Relaxed structures from a DFT study of an N vacancy near the interface of SiO2 on Si3N4

They can include metastable forms and reference structures, such as a clean host or a free molecule. Learned potentials proposed many of the starting structures, and made any amorphous part.

A periodic cell (H11N80O75Si97, charge +1), relaxed in r2SCAN:
263
Lattice="11.3 0 0 0 11.3 0 0.0291 0.0511 25.4063" pbc="T T T"
O 8.33 9.161 0.068
Si 3.267 9.612 0.174
N 1.775 6.483 0.325
O 10.618 10.606 0.287
O 8.992 5.912 0.376
N 10.669 7.909 0.435
Si 6.793 8.782 0.354
O 4.064 10.983 0.59
Si 9.659 2.226 0.653
O 5.045 5.882 0.762
N 4.2 8.29 0.8
N 1.736 9.278 0.848
O 11.096 2.939 0.952
Si 1.174 2.017 1.058
Si 6.164 4.744 1.06
N 8.301 3.037 1.248
Si 5.626 10.688 1.159
Si 3.5 3.799 1.311
Si 10.001 6.625 1.419
N 6.288 0.877 1.58
O 2.61 2.483 1.669
N 5.113 3.435 1.69
N 9.298 0.822 1.781
Si 1.536 6.118 1.943
N 6.611 7.908 1.867
Si 10.679 11.115 1.86
Si 7.798 1.512 2.016
N 11.207 5.511 1.994
N 0.715 0.874 2.219
N 2.727 4.937 2.315
N 7.122 5.218 2.432
Si 4.993 8.285 2.364
Si 1.362 9.176 2.554
Si 5.554 2.062 2.671
N 5.115 9.974 2.71
Si 8.051 3.821 2.772
N 11.049 9.765 2.835
N 9.145 7.092 2.912
Si 7.397 6.865 2.975
H 10.339 9.053 2.97
N 1.505 7.531 3.058
Si 3.905 10.907 3.314
N 7.099 2.445 3.355
Si 10.976 4.609 3.443
H 3.59 6.835 3.542
N 2.417 10.159 3.565
N 4.383 1.204 3.713
N 0.882 3.417 3.725
N 9.49 3.82 3.722
N 4.381 7.437 3.717
Si 0.71 1.687 3.826
Si 2.387 4.234 3.838
H 9.73 1.848 4.079
N 10.467 1.259 4.438
N 11.165 5.989 4.633
Si 9.658 6.709 4.551
N 6.817 7.337 4.593
N 2.418 5.656 4.725
Si 1.344 6.91 4.719
N 1.968 1.132 4.905
N 3.44 3.517 4.979
N 8.449 5.535 5.123
Si 1.855 10.715 5.149
Si 3.514 1.871 5.165
H 7.396 2.417 5.211
Si 5.242 7.172 5.187
Si 9.025 3.99 5.448
N 0.299 10.394 5.685
Si 10.258 0.307 5.789
Si 7.787 6.817 5.941
N 9.258 7.766 5.858
N 8.047 2.686 5.954
Si 3.297 4.977 5.97
N 4.86 5.642 6.042
N 1.852 7.694 6.204
N 3.087 10.141 6.224
N 8.9 10.673 6.28
H 10.873 4.938 6.353
H 5.54 10.678 6.415
N 10.187 4.245 6.632
N 5.063 8.265 6.556
N 4.166 1.532 6.716
Si 3.354 8.507 6.803
Si 9.277 9.073 6.907
Si 4.279 11.128 6.999
N 10.726 0.851 7.315
N 2.264 5.156 7.371
N 6.998 6.536 7.415
Si 0.325 10.63 7.401
Si 5.787 5.253 7.46
Si 7.463 2.47 7.558
N 6.063 3.53 7.666
Si 1.812 6.784 7.745
N 7.684 9.149 7.755
Si 7.968 10.886 7.767
N 6.781 0.857 7.926
Si 6.324 8.12 7.876
N 10.738 9.274 7.961
N 1.622 0.187 8.146
Si 4.676 2.55 8.128
Si 10.25 3.775 8.24
N 0.587 3.144 8.275
N 3.157 7.676 8.325
Si 0.527 1.483 8.422
N 8.92 2.699 8.505
Si 1.95 4.055 8.646
N 4.207 10.831 8.712
N 3.261 3.084 8.901
N 4.891 5.529 8.868
N 0.568 6.941 8.941
N 8.871 11.159 9.198
Si 5.656 0.36 9.261
Si 0.221 8.593 9.314
Si 4.282 7.005 9.46
N 5.603 8.136 9.476
Si 2.579 10.952 9.451
Si 9.393 1.458 9.607
N 10.208 4.846 9.577
H 5.259 4.977 9.636
N 5.09 1.848 9.735
N 1.677 9.533 9.876
N 11.078 1.258 9.977
H 9.346 4.84 10.103
N 1.693 4.825 10.172
Si 0.227 5.728 10.211
N 6.464 10.63 10.304
Si 3.555 2.288 10.442
N 2.399 0.983 10.674
Si 8.048 11.166 10.693
N 10.88 8.677 10.899
Si 5.851 9.129 10.863
N 8.423 1.571 10.996
N 3.843 6.49 11.048
H 8.772 7.041 11.043
Si 0.631 0.854 11.39
Si 2.908 5.014 11.368
Si 1.153 9.203 11.479
N 3.658 3.473 11.724
N 11.141 6.241 11.841
Si 9.947 7.532 11.777
O 7.026 8.732 11.944
N 4.445 9.178 11.918
N 8.695 10.745 12.247
Si 3.743 7.639 12.332
N 0.934 10.67 12.285
N 2.011 8 12.403
Si 9.068 1.163 12.511
N 10.77 1.591 12.604
O 2.205 5.402 12.792
O 5.598 4.747 12.937
Si 1.125 6.602 12.943
Si 7.421 9.934 13.017
N 6.075 11.065 13.039
Si 4.527 3.541 13.266
N 9.597 8.157 13.331
Si 4.592 10.254 13.326
H 10.17 8.973 13.528
O 3.248 11.146 13.525
O 5.407 2.245 13.596
O 8.036 1.627 13.698
N 4.634 7.057 13.765
Si 1.69 10.748 13.812
Si 5.991 5.967 13.93
O 7.442 6.751 13.915
Si 6.497 1.143 13.973
Si 0.109 1.883 14.141
O 1.212 3.054 14.164
O 0.811 6.872 14.521
Si 8.4 7.943 14.538
O 0.886 0.549 14.642
O 3.602 3.75 14.625
O 1.528 9.414 14.674
N 7.553 9.442 14.663
N 4.824 9.553 14.909
O 10.26 2.206 15.208
O 6.161 5.165 15.341
Si 4.494 7.924 15.259
Si 2.245 3.279 15.409
O 6.371 0.531 15.485
Si 1.51 8.012 15.461
Si 6.268 10.189 15.644
O 3.027 7.618 15.852
O 9.114 7.779 15.975
O 2.428 1.863 16.237
O 5.62 7.415 16.339
O 1.502 4.347 16.432
Si 6.316 5.983 16.726
Si 10.233 1.995 16.805
O 10.495 5.794 16.828
O 0.772 8.251 16.869
O 8.742 1.537 17.154
Si 9.295 6.792 17.238
O 0.082 0.97 17.272
O 7.817 6.104 17.331
O 6.151 9.958 17.255
Si 1.689 0.899 17.372
Si 0.197 4.657 17.387
O 1.962 10.574 17.481
O 10.553 3.368 17.56
O 5.463 5.165 17.787
Si 1.206 9.25 18.084
O 4.684 2.824 18.393
Si 7.968 1.797 18.539
O 7.281 3.265 18.582
Si 5.824 10.782 18.616
O 4.37 0.178 18.741
O 6.83 0.711 18.72
O 2.26 1.587 18.73
O 9.654 7.509 18.664
Si 5.812 3.933 18.757
O 11.1 9.701 18.762
O 0.617 5.084 18.875
Si 3.827 1.659 19.127
O 2.101 8.361 19.137
Si 9.963 8.848 19.542
O 9.051 1.515 19.703
O 8.552 9.606 19.755
O 6.014 9.852 19.939
O 5.784 4.635 20.214
O 3.86 6.545 20.197
Si 2.505 7.43 20.415
Si 0.745 4.949 20.473
O 3.937 2.103 20.679
O 1.849 3.794 20.726
Si 7.363 9.871 20.838
O 1.317 6.417 20.902
Si 4.861 5.622 21.103
O 10.553 8.73 21.066
Si 8.955 1.008 21.233
O 10.658 4.531 21.262
O 7.646 0.052 21.489
Si 3.151 3.241 21.509
O 10.215 0.068 21.616
O 2.839 8.421 21.659
O 8.952 2.418 22.041
O 4.001 4.548 21.976
O 5.781 6.565 22.037
O 7.282 8.746 22.008
Si 10.78 9.949 22.138
Si 10.048 3.553 22.44
O 1.065 10.233 22.374
O 2.677 2.46 22.821
Si 6.82 7.464 22.891
Si 2.123 9.13 22.893
O 11.284 2.675 22.99
O 8.088 6.538 23.315
O 10.045 9.464 23.501
Si 1.409 2.932 23.665
O 9.358 4.359 23.677
O 1.447 4.616 23.742
O 1.203 8.104 23.763
O 3.699 6.531 24.002
O 3.225 9.674 23.958
Si 8.348 5.376 24.425
N 6.126 7.918 24.417
Si 2.537 5.503 24.566
H 9.592 1.803 24.684
O 1.509 1.879 24.905
O 6.947 4.737 24.994
Si 4.764 7.127 25.101
Si 9.917 9.335 25.099
O 3.351 4.236 25.182
Si 1.032 7.998 25.362

A periodic cell (H11N80O75Si97, charge -1), relaxed in r2SCAN:
263
Lattice="11.3 0 0 0 11.3 0 0.0291 0.0511 25.4063" pbc="T T T"
Si 1.009 7.989 0.007
O 8.32 9.186 0.074
Si 3.276 9.666 0.228
O 10.623 10.62 0.278
O 9.03 5.924 0.369
N 1.777 6.517 0.355
Si 6.768 8.867 0.406
N 10.665 7.929 0.455
O 4.092 11.024 0.556
Si 9.695 2.244 0.652
O 5.056 5.932 0.739
O 11.129 2.965 0.943
N 4.208 8.345 0.856
N 1.741 9.307 0.882
Si 6.173 4.797 1.03
Si 1.198 2.026 1.061
N 8.34 3.076 1.204
Si 3.519 3.829 1.293
Si 5.584 10.751 1.253
Si 10.013 6.639 1.442
N 6.311 0.941 1.515
O 2.635 2.508 1.619
N 5.147 3.495 1.607
N 9.319 0.851 1.764
N 6.615 7.942 1.892
Si 10.698 11.126 1.861
Si 7.809 1.549 1.978
N 11.217 5.521 2.003
Si 1.551 6.13 1.975
N 0.731 0.882 2.208
N 2.738 4.937 2.319
N 7.145 5.249 2.397
Si 5.018 8.387 2.434
Si 5.558 2.125 2.608
Si 1.418 9.22 2.622
Si 8.071 3.846 2.736
N 11.065 9.779 2.834
N 5.16 10.05 2.791
N 9.144 7.094 2.928
Si 7.388 6.884 2.981
H 10.361 9.067 2.987
N 1.507 7.529 3.09
N 7.121 2.493 3.308
Si 10.993 4.594 3.44
N 4.42 1.359 3.596
H 3.483 7.058 3.553
N 2.49 10.108 3.612
N 0.892 3.4 3.702
N 9.499 3.825 3.707
N 4.388 7.46 3.732
Si 0.73 1.664 3.841
Si 2.407 4.2 3.84
Si 4.137 10.902 3.878
H 9.722 1.818 4.053
N 10.463 1.247 4.428
N 11.158 5.96 4.643
Si 9.652 6.682 4.559
N 6.791 7.318 4.613
N 2.415 5.625 4.732
Si 1.34 6.876 4.744
N 1.955 1.123 4.925
N 3.413 3.467 5.006
Si 3.584 1.783 5.1
N 8.433 5.512 5.12
Si 1.909 10.675 5.14
H 7.38 2.41 5.18
Si 5.206 7.149 5.205
Si 9.015 3.967 5.428
N 0.303 10.388 5.665
Si 10.269 0.272 5.768
N 8.03 2.667 5.931
Si 7.769 6.791 5.944
N 9.249 7.73 5.872
Si 3.283 4.914 5.969
N 4.839 5.608 6.059
H 10.864 4.902 6.344
N 1.818 7.607 6.254
N 8.898 10.639 6.264
N 2.89 10.034 6.454
H 5.58 10.555 6.46
N 10.165 4.224 6.631
N 5.01 8.217 6.594
N 4.199 1.504 6.704
Si 4.254 11.062 6.779
Si 3.292 8.452 6.893
Si 9.281 9.049 6.902
N 10.7 0.821 7.308
N 2.248 5.089 7.381
N 6.981 6.508 7.42
Si 0.362 10.611 7.367
Si 7.442 2.438 7.532
Si 5.776 5.214 7.461
N 6.052 3.496 7.666
Si 7.957 10.858 7.738
Si 1.791 6.702 7.764
N 7.671 9.12 7.75
N 6.783 0.827 7.904
Si 6.298 8.096 7.866
N 10.748 9.259 7.95
Si 4.656 2.496 8.101
N 1.587 0.207 8.174
Si 10.221 3.756 8.238
N 0.549 3.125 8.298
Si 0.482 1.463 8.415
N 3.131 7.572 8.384
N 8.896 2.678 8.497
N 4.194 10.797 8.645
Si 1.934 4.002 8.651
N 3.249 3.041 8.909
N 4.906 5.471 8.896
N 0.537 6.9 8.954
Si 5.612 0.307 9.194
N 8.851 11.131 9.188
Si 0.223 8.568 9.293
Si 2.604 10.925 9.394
Si 4.286 6.938 9.476
N 5.592 8.088 9.486
Si 9.37 1.432 9.587
N 10.181 4.813 9.594
H 5.284 4.904 9.647
N 5.088 1.802 9.724
N 1.681 9.508 9.86
N 11.048 1.242 9.984
H 9.314 4.816 10.111
N 1.677 4.788 10.184
Si 0.207 5.693 10.213
N 6.433 10.607 10.287
Si 3.559 2.24 10.429
N 2.399 0.947 10.682
Si 8.011 11.149 10.665
Si 5.832 9.107 10.841
N 10.884 8.655 10.889
N 8.4 1.55 10.985
H 8.766 7.031 11.047
N 3.848 6.441 11.075
Si 0.643 0.826 11.359
Si 2.895 4.977 11.37
Si 1.157 9.183 11.455
N 3.659 3.441 11.725
Si 9.95 7.52 11.766
N 11.128 6.217 11.852
O 7 8.709 11.944
N 4.434 9.15 11.924
N 8.675 10.72 12.224
Si 3.736 7.611 12.33
N 0.923 10.641 12.281
N 2.007 7.977 12.406
Si 9.062 1.132 12.483
N 10.761 1.558 12.598
O 2.191 5.373 12.8
O 5.612 4.727 12.947
Si 1.118 6.582 12.94
Si 7.404 9.918 12.995
N 6.06 11.049 13.037
Si 4.528 3.522 13.249
N 9.6 8.148 13.325
Si 4.579 10.234 13.313
H 10.152 8.984 13.497
O 3.24 11.129 13.532
O 5.412 2.235 13.607
O 8.041 1.596 13.69
N 4.634 7.036 13.776
Si 1.679 10.729 13.798
Si 5.992 5.952 13.932
O 7.446 6.737 13.927
Si 6.499 1.125 13.96
Si 0.103 1.86 14.123
O 1.211 3.032 14.149
O 0.813 6.858 14.528
Si 8.402 7.942 14.527
O 0.884 0.533 14.642
O 3.606 3.738 14.617
O 1.526 9.405 14.681
N 7.546 9.434 14.651
N 4.818 9.542 14.907
O 10.271 2.208 15.205
Si 4.494 7.914 15.257
Si 2.243 3.274 15.386
O 6.165 5.16 15.353
O 6.372 0.522 15.479
Si 1.512 8.001 15.46
Si 6.263 10.181 15.631
O 3.029 7.608 15.859
O 9.112 7.79 15.973
O 2.426 1.867 16.234
O 5.622 7.417 16.346
O 1.502 4.35 16.406
Si 6.322 5.989 16.728
Si 10.242 2.01 16.799
O 10.497 5.807 16.824
O 0.785 8.248 16.877
O 8.745 1.571 17.149
Si 9.299 6.807 17.237
O 6.146 9.964 17.248
O 0.084 0.983 17.282
O 7.824 6.111 17.333
Si 1.693 0.908 17.372
Si 0.209 4.671 17.373
O 1.963 10.584 17.485
O 10.565 3.384 17.554
O 5.473 5.179 17.799
Si 1.213 9.255 18.088
O 4.693 2.848 18.412
Si 7.979 1.813 18.541
O 7.289 3.28 18.607
Si 5.83 10.798 18.606
O 4.379 0.203 18.74
O 6.838 0.727 18.696
O 2.267 1.601 18.728
O 9.656 7.524 18.664
Si 5.822 3.957 18.782
O 11.104 9.705 18.761
O 0.645 5.104 18.852
Si 3.832 1.68 19.138
O 2.117 8.388 19.148
Si 9.965 8.861 19.552
O 9.067 1.516 19.693
O 8.553 9.62 19.754
O 6.021 9.877 19.932
O 5.8 4.676 20.228
O 3.874 6.584 20.218
Si 2.514 7.463 20.44
Si 0.762 4.971 20.456
O 3.939 2.125 20.688
O 1.879 3.828 20.701
Si 7.365 9.896 20.843
O 1.319 6.442 20.885
Si 4.879 5.665 21.13
O 10.553 8.743 21.072
Si 8.971 1.026 21.234
O 10.667 4.549 21.219
O 7.647 0.086 21.472
Si 3.161 3.275 21.519
O 10.215 0.07 21.617
O 2.823 8.445 21.687
O 8.974 2.446 22.017
O 4.018 4.577 21.978
O 7.274 8.786 22.012
O 5.799 6.605 22.056
Si 10.777 9.953 22.166
Si 10.062 3.591 22.425
O 1.06 10.24 22.388
O 2.677 2.504 22.824
Si 6.816 7.521 22.939
Si 2.116 9.145 22.943
O 11.306 2.729 22.966
O 8.105 6.613 23.331
O 10.026 9.47 23.51
O 9.357 4.421 23.623
Si 1.416 2.984 23.686
O 1.451 4.671 23.734
O 1.183 8.126 23.798
O 3.687 6.604 24.019
O 3.214 9.69 23.993
Si 8.367 5.427 24.423
N 6.11 7.992 24.436
Si 2.535 5.562 24.585
H 9.647 1.83 24.675
O 1.5 1.898 24.888
O 6.961 4.794 24.958
Si 4.752 7.205 25.135
Si 9.908 9.347 25.123
O 3.347 4.283 25.163

A periodic cell (H11N80O75Si97, net moment 1 μB), relaxed in r2SCAN:
263
Lattice="11.3 0 0 0 11.3 0 0.0291 0.0511 25.4063" pbc="T T T"
O 8.358 9.109 0.079
Si 3.321 9.62 0.119
O 4.252 10.956 0.242
N 1.791 6.481 0.329
O 10.618 10.614 0.28
O 9.01 5.93 0.363
Si 6.805 8.796 0.373
N 10.702 7.912 0.453
Si 9.674 2.233 0.658
O 5.058 5.876 0.758
N 4.205 8.283 0.787
N 1.776 9.301 0.836
O 11.116 2.941 0.938
Si 1.189 2.011 1.067
Si 6.174 4.743 1.065
Si 5.647 10.71 1.115
N 8.325 3.058 1.246
Si 3.519 3.804 1.326
Si 10.014 6.629 1.425
N 6.304 0.9 1.574
O 2.609 2.502 1.675
N 5.132 3.443 1.696
N 9.307 0.836 1.778
Si 1.546 6.116 1.948
N 6.599 7.945 1.896
Si 10.68 11.118 1.859
Si 7.803 1.53 2.012
N 11.214 5.506 1.996
N 0.711 0.879 2.227
N 2.741 4.941 2.329
N 7.138 5.234 2.427
Si 4.975 8.377 2.372
Si 1.369 9.19 2.561
N 5.013 10.06 2.628
Si 5.563 2.065 2.7
Si 8.065 3.835 2.771
N 11.032 9.755 2.817
N 9.144 7.096 2.913
H 10.322 9.035 2.9
Si 7.386 6.885 2.975
N 1.5 7.526 3.048
Si 3.692 11.102 2.973
N 7.125 2.465 3.357
Si 10.989 4.61 3.45
H 3.554 6.942 3.542
N 2.394 10.102 3.608
N 0.893 3.418 3.736
N 9.501 3.829 3.729
N 4.386 7.481 3.719
N 4.427 1.26 3.753
Si 0.732 1.683 3.84
Si 2.398 4.237 3.853
H 9.745 1.851 4.075
N 10.48 1.27 4.449
N 11.165 5.994 4.639
Si 9.657 6.712 4.551
N 6.816 7.339 4.605
N 2.418 5.667 4.732
Si 1.345 6.92 4.714
N 1.996 1.12 4.898
N 3.423 3.523 5.023
N 8.452 5.537 5.133
Si 1.881 10.689 5.138
Si 3.556 1.867 5.153
H 7.403 2.42 5.204
Si 5.233 7.193 5.182
Si 9.028 3.992 5.447
N 0.307 10.41 5.697
Si 10.27 0.31 5.792
Si 7.785 6.818 5.946
N 9.258 7.768 5.865
N 8.045 2.692 5.958
Si 3.292 4.986 5.978
N 4.854 5.658 6.049
N 1.847 7.693 6.213
H 10.879 4.932 6.348
N 3.054 10.139 6.296
N 8.904 10.681 6.286
H 5.531 10.673 6.444
N 10.19 4.245 6.634
N 5.059 8.267 6.573
N 4.161 1.533 6.741
Si 3.347 8.515 6.816
Si 9.28 9.079 6.905
Si 4.266 11.127 7.011
N 10.72 0.859 7.327
N 2.259 5.164 7.384
N 7 6.539 7.424
Si 0.338 10.642 7.401
Si 5.783 5.262 7.458
Si 7.455 2.478 7.556
N 6.056 3.536 7.671
Si 1.807 6.79 7.747
N 7.685 9.155 7.763
Si 7.968 10.891 7.766
N 6.784 0.863 7.94
Si 6.321 8.126 7.873
N 10.741 9.287 7.968
Si 4.667 2.551 8.127
N 1.615 0.206 8.172
Si 10.244 3.783 8.241
N 0.579 3.154 8.292
N 3.15 7.677 8.34
Si 0.517 1.493 8.429
N 8.912 2.711 8.513
Si 1.946 4.062 8.65
N 4.206 10.838 8.736
N 3.257 3.093 8.915
N 4.891 5.533 8.874
N 0.563 6.949 8.95
N 8.87 11.164 9.204
Si 5.653 0.37 9.267
Si 0.219 8.602 9.314
Si 4.28 7.007 9.46
N 5.602 8.138 9.483
Si 2.58 10.961 9.46
Si 9.387 1.466 9.606
N 10.2 4.856 9.58
H 5.265 4.98 9.638
N 5.089 1.858 9.745
N 1.676 9.54 9.885
N 11.07 1.272 9.989
H 9.337 4.849 10.104
N 1.686 4.83 10.181
Si 0.221 5.736 10.209
N 6.46 10.639 10.317
Si 3.552 2.292 10.446
N 2.397 0.989 10.695
Si 8.044 11.171 10.693
N 10.876 8.684 10.903
Si 5.845 9.134 10.86
N 8.417 1.576 11.001
H 8.765 7.048 11.049
N 3.842 6.491 11.054
Si 0.631 0.861 11.39
Si 2.903 5.019 11.37
Si 1.147 9.209 11.481
N 3.651 3.477 11.734
N 11.134 6.245 11.845
Si 9.944 7.538 11.777
N 4.44 9.181 11.926
O 7.016 8.735 11.951
Si 3.736 7.642 12.332
N 0.926 10.674 12.292
N 8.688 10.749 12.252
N 2.006 8.004 12.409
Si 9.061 1.165 12.511
N 10.762 1.59 12.612
O 2.201 5.406 12.797
O 5.594 4.748 12.942
Si 1.119 6.604 12.941
Si 7.413 9.938 13.017
N 6.066 11.068 13.05
Si 4.518 3.543 13.268
N 9.592 8.16 13.333
Si 4.585 10.254 13.33
H 10.159 8.981 13.526
O 3.242 11.147 13.539
O 5.4 2.25 13.609
O 8.029 1.629 13.703
N 4.626 7.058 13.771
Si 1.683 10.748 13.814
Si 5.983 5.97 13.931
O 7.435 6.753 13.917
Si 6.491 1.146 13.978
Si 0.1 1.876 14.145
O 1.205 3.046 14.169
O 0.802 6.87 14.521
Si 8.394 7.946 14.536
O 3.594 3.749 14.632
O 0.879 0.545 14.652
O 1.521 9.414 14.678
N 7.547 9.445 14.665
N 4.818 9.553 14.916
O 10.251 2.195 15.214
O 6.155 5.166 15.342
Si 4.484 7.924 15.264
Si 2.239 3.271 15.412
O 6.366 0.532 15.492
Si 1.499 8.01 15.458
Si 6.264 10.19 15.646
O 3.016 7.62 15.857
O 9.103 7.773 15.975
O 2.425 1.855 16.241
O 5.606 7.411 16.349
O 1.488 4.333 16.434
Si 6.304 5.979 16.729
Si 10.224 1.98 16.809
O 10.483 5.785 16.827
O 0.75 8.248 16.86
O 8.737 1.51 17.162
Si 9.284 6.785 17.237
O 0.079 0.966 17.28
O 7.806 6.099 17.332
O 6.154 9.955 17.256
Si 1.687 0.888 17.375
Si 0.181 4.643 17.386
O 1.953 10.562 17.484
O 10.529 3.36 17.556
O 5.455 5.152 17.785
Si 1.196 9.234 18.082
O 4.682 2.813 18.394
Si 7.965 1.786 18.546
O 7.28 3.255 18.57
Si 5.821 10.773 18.621
O 4.365 0.167 18.735
O 6.82 0.708 18.729
O 2.259 1.576 18.732
O 9.644 7.5 18.661
Si 5.811 3.923 18.758
O 11.097 9.685 18.771
O 0.604 5.056 18.873
Si 3.827 1.648 19.13
O 2.098 8.326 19.109
Si 9.949 8.836 19.545
O 9.045 1.512 19.712
O 8.54 9.602 19.741
O 6.008 9.842 19.941
O 5.795 4.626 20.212
O 3.858 6.513 20.175
Si 2.5 7.394 20.392
Si 0.742 4.918 20.472
O 3.942 2.09 20.679
O 1.858 3.774 20.715
Si 7.359 9.859 20.841
O 1.308 6.391 20.882
Si 4.867 5.614 21.102
O 10.521 8.703 21.069
Si 8.956 0.994 21.242
O 10.658 4.501 21.26
Si 3.155 3.229 21.513
O 7.642 11.342 21.486
O 2.82 8.381 21.628
O 10.209 11.342 21.606
O 4.009 4.534 21.966
O 5.782 6.568 22.023
O 7.288 8.731 22.001
O 8.963 2.399 22.055
Si 10.768 9.923 22.142
O 1.056 10.188 22.341
Si 10.059 3.536 22.458
O 2.683 2.448 22.821
Si 6.824 7.453 22.902
Si 2.098 9.073 22.871
O 11.303 2.667 22.997
O 8.093 6.514 23.292
O 10.042 9.452 23.508
Si 1.425 2.926 23.683
O 9.37 4.354 23.68
O 1.467 4.609 23.74
O 1.174 8.066 23.755
O 3.212 9.594 23.904
O 3.716 6.517 24
Si 8.358 5.375 24.429
N 6.147 7.906 24.424
Si 2.553 5.501 24.576
H 9.599 1.81 24.688
O 1.528 1.864 24.911
O 6.961 4.737 24.994
Si 4.777 7.126 25.108
Si 9.936 9.324 25.114
O 3.357 4.229 25.191
Si 1.065 8.008 25.371
